Relaxed structures: R-3c AlF3(01-12) on Fm-3m SrF2(111)

3 cells of AlF3(01-12) on 5 of SrF2(111), with [20-2-1] along [1-21]; the film is strained by +3.1% and −2.6% in the plane and +0.2% along its normal. The learned potential PET-MAD placed the film on the substrate, for up to three pairs of terminations. DFT then relaxed up to 6 Å on each side of the interface, with the rest of the substrate held and the rest of the film rigid, and the same atoms of each slab alone.

The interface (Al36F168Sr30), relaxed in r2SCAN+rVV10:
234
Lattice="0 7.0715 0 -10.2068 -3.5358 0 0 0 53.76" pbc="T T F"
F -10.202 -3.534 6.585
F -8.161 0.002 6.585
F -4.078 0.002 6.585
F -6.12 3.538 6.585
F -2.037 3.538 6.585
Sr -8.164 -2.358 7.401
Sr -10.205 1.178 7.401
Sr -6.122 1.178 7.401
Sr -2.039 1.178 7.401
Sr -4.081 4.714 7.401
F -10.203 -1.179 8.239
F -6.12 -1.179 8.239
F -8.162 2.357 8.239
F -4.079 2.357 8.239
F -2.038 5.893 8.239
F -8.164 -2.356 9.877
F -10.205 1.18 9.877
F -6.123 1.18 9.877
F -2.04 1.18 9.877
F -4.081 4.716 9.877
Sr -6.126 -1.178 10.717
Sr -8.168 2.357 10.717
Sr -4.085 2.357 10.717
Sr -0.002 2.357 10.717
Sr -2.043 5.893 10.717
F -8.165 0 11.553
F -4.083 0 11.553
F 0 0 11.553
F -6.124 3.536 11.553
F -2.041 3.536 11.553
F -6.124 -1.179 13.22
F -8.165 2.357 13.22
F -4.083 2.357 13.22
F 0 2.357 13.22
F -2.041 5.893 13.22
Sr -8.165 0 14.053
Sr -4.083 0 14.053
Sr 0 0 14.053
Sr -6.124 3.536 14.053
Sr -2.041 3.536 14.053
F -8.165 -2.357 14.887
F -6.124 1.179 14.887
F -2.041 1.179 14.887
F -4.083 4.714 14.887
F 0 4.714 14.887
F -8.165 0 16.554
F -4.083 0 16.554
F 0 0 16.554
F -6.124 3.536 16.554
F -2.041 3.536 16.554
Sr -8.165 -2.357 17.387
Sr -6.124 1.179 17.387
Sr -2.041 1.179 17.387
Sr -4.083 4.714 17.387
Sr 0 4.714 17.387
F -6.124 -1.179 18.22
F -8.165 2.357 18.22
F -4.083 2.357 18.22
F 0 2.357 18.22
F -2.041 5.893 18.22
F -8.165 -2.357 19.887
F -6.124 1.179 19.887
F -2.041 1.179 19.887
F -4.083 4.714 19.887
F 0 4.714 19.887
Sr -6.106 -1.198 20.705
Sr -4.098 2.342 20.719
Sr -8.184 2.372 20.726
Sr -0.007 2.384 20.704
Sr -2.019 5.891 20.742
F -8.136 0.011 21.526
F -4.036 -0.042 21.543
F -0.009 0.081 21.579
F -6.168 3.497 21.565
F -2.068 3.535 21.55
F -6.093 -1.234 23.144
F -4.094 2.311 23.158
F -0.002 2.589 23.204
F -8.35 2.337 23.259
F -1.849 5.807 23.308
Sr -4.048 -0.089 24.035
Sr -8.048 0.018 23.96
Sr -2.14 3.468 24.042
Sr -10.193 -3.281 24.085
Sr -6.178 3.48 24.074
F -8.151 -2.18 24.722
F -6.073 1.089 24.667
F -2.094 1.195 24.788
F -4.115 4.563 24.821
F -0.443 3.236 26.107
F -10.116 2.631 26.227
F -7.301 2.941 26.232
F -4.176 -0.254 26.442
F -8.552 -0.286 27.505
F -5.184 3.192 27.511
F -10.051 -2.32 27.7
F -1.887 -0.237 27.66
F -3.28 4.708 27.737
F -6.569 1.084 27.801
Al -0.143 2.994 27.8
Al -6.956 2.898 27.884
Al -0.144 6.493 27.906
Al -3.584 -0.537 28.006
F -7.19 -2.318 28.05
F -1.912 2.655 28.107
Al -6.967 -0.577 28.203
Al -3.601 3.023 28.201
F -0.448 4.722 28.236
F -3.86 1.276 28.408
F -8.635 2.639 28.38
F -5.284 -0.947 28.523
F -10.019 -0.74 29.66
F -6.529 2.83 29.686
F -0.443 6.829 29.706
F -3.166 -0.774 29.762
F -7.393 -0.237 29.836
F -3.911 3.426 29.842
F -5.188 -0.059 31.111
F -8.557 3.481 31.09
F -1.78 3.476 31.105
F -6.526 -2.174 31.205
F -9.916 1.345 31.203
F -3.155 1.373 31.205
Al -0.061 3.124 31.437
Al -6.876 -0.414 31.538
Al -3.466 -0.401 31.488
Al -6.863 3.131 31.462
Al -3.465 3.142 31.546
Al -0.052 6.655 31.45
F -0.394 1.364 31.719
F -7.195 1.365 31.752
F -3.793 4.909 31.835
F -8.577 -0.762 31.893
F -5.168 2.78 31.884
F -1.753 6.328 31.85
F -6.435 -0.637 33.223
F -3.767 -0.04 33.227
F -9.837 2.898 33.223
F -3.033 2.898 33.223
F -7.169 3.495 33.227
F -0.364 3.495 33.227
F -8.439 0.087 34.581
F -1.635 0.087 34.581
F -5.037 3.622 34.581
F -9.798 -2.042 34.667
F -6.395 1.494 34.667
F -2.993 5.03 34.667
Al -10.134 -0.268 34.957
Al -6.733 -0.27 34.958
Al -3.33 -0.269 34.957
Al -10.136 3.266 34.958
Al -6.732 3.267 34.957
Al -3.331 3.266 34.958
F -7.072 -2.033 35.256
F -5.025 -0.617 35.339
F -3.669 1.503 35.256
F -8.427 2.918 35.339
F -1.623 2.918 35.339
F -0.267 5.038 35.256
F -9.703 -0.497 36.687
F -2.898 -0.498 36.687
F -7.034 0.1 36.691
F -0.23 0.1 36.691
F -6.3 3.038 36.687
F -3.632 3.635 36.691
F -4.902 0.227 38.045
F -8.305 3.762 38.045
F -1.5 3.762 38.045
F -6.261 -1.902 38.131
F -9.663 1.634 38.131
F -2.858 1.634 38.131
Al -10.001 -0.13 38.422
Al -6.598 -0.129 38.421
Al -3.196 -0.13 38.422
Al -10 3.407 38.421
Al -6.599 3.406 38.422
Al -3.195 3.407 38.421
F -6.937 1.642 38.72
F -0.132 1.643 38.72
F -3.535 5.178 38.72
F -8.293 -0.477 38.803
F -1.488 -0.477 38.803
F -4.89 3.058 38.803
F -6.166 -0.358 40.151
F -3.497 0.239 40.155
F -9.568 3.178 40.151
F -2.763 3.178 40.151
F -6.9 3.775 40.155
F -0.095 3.775 40.155
F -8.17 0.366 41.509
F -1.366 0.367 41.509
F -4.768 3.902 41.509
F -9.528 -1.762 41.595
F -6.126 1.774 41.595
F -2.724 5.31 41.595
Al -9.874 0.013 41.849
Al -3.069 0.013 41.849
Al -6.471 3.549 41.849
Al -6.471 0.016 41.931
Al -9.873 3.551 41.931
Al -3.069 3.551 41.931
F -6.805 -1.755 42.181
F -3.403 1.781 42.181
F -0.001 5.317 42.181
F -4.757 -0.34 42.279
F -8.159 3.196 42.279
F -1.355 3.196 42.279
F -9.402 -0.214 43.555
F -2.598 -0.214 43.555
F -6 3.322 43.555
F -10.161 -3.199 43.698
F -6.759 0.337 43.698
F -3.357 3.873 43.698
F -4.662 0.501 45.001
F -8.065 4.037 45.001
F -1.26 4.037 45.001
F -6.126 -1.636 45.222
Al -9.765 0.148 45.209
Al -2.96 0.148 45.209
F -9.529 1.9 45.222
F -2.724 1.9 45.222
Al -6.363 3.684 45.209
Al -9.775 -3.346 45.56
Al -6.373 0.19 45.56
Al -2.97 3.726 45.56
F -10.12 -1.516 45.657
F -6.717 2.02 45.657
F -3.315 5.556 45.657
F -8.145 -0.074 45.838
F -1.341 -0.074 45.838
F -4.743 3.462 45.838
F -5.904 0.044 47.157
F -9.306 3.579 47.157
F -2.502 3.579 47.157
